Relaxed crystal structures

AgZnGaSe3 (C222), relaxed in r2SCAN+rVV10:
{"group": "C222", "cell": {"a": 16.742, "b": 5.716, "c": 5.96}, "sites": [["Zn", "2a", 0, 0, 0], ["Zn", "2c", 0.5, 0, 0.5], ["Ag", "4e", 0.3303, 0, 0], ["Ga", "4f", 0.1632, 0, 0.5], ["Se", "8l", 0.0807, 0.24, 0.2561], ["Se", "4k", 0.25, 0.25, 0.7183]]}

AgZnGaTe3 (C222), relaxed in r2SCAN+rVV10:
{"group": "C222", "cell": {"a": 18.243, "b": 6.16, "c": 6.292}, "sites": [["Zn", "2a", 0, 0, 0], ["Zn", "2c", 0.5, 0, 0.5], ["Ag", "4e", 0.332, 0, 0], ["Ga", "4f", 0.1641, 0, 0.5], ["Te", "8l", 0.0812, 0.2447, 0.2512], ["Te", "4k", 0.25, 0.25, 0.7323]]}
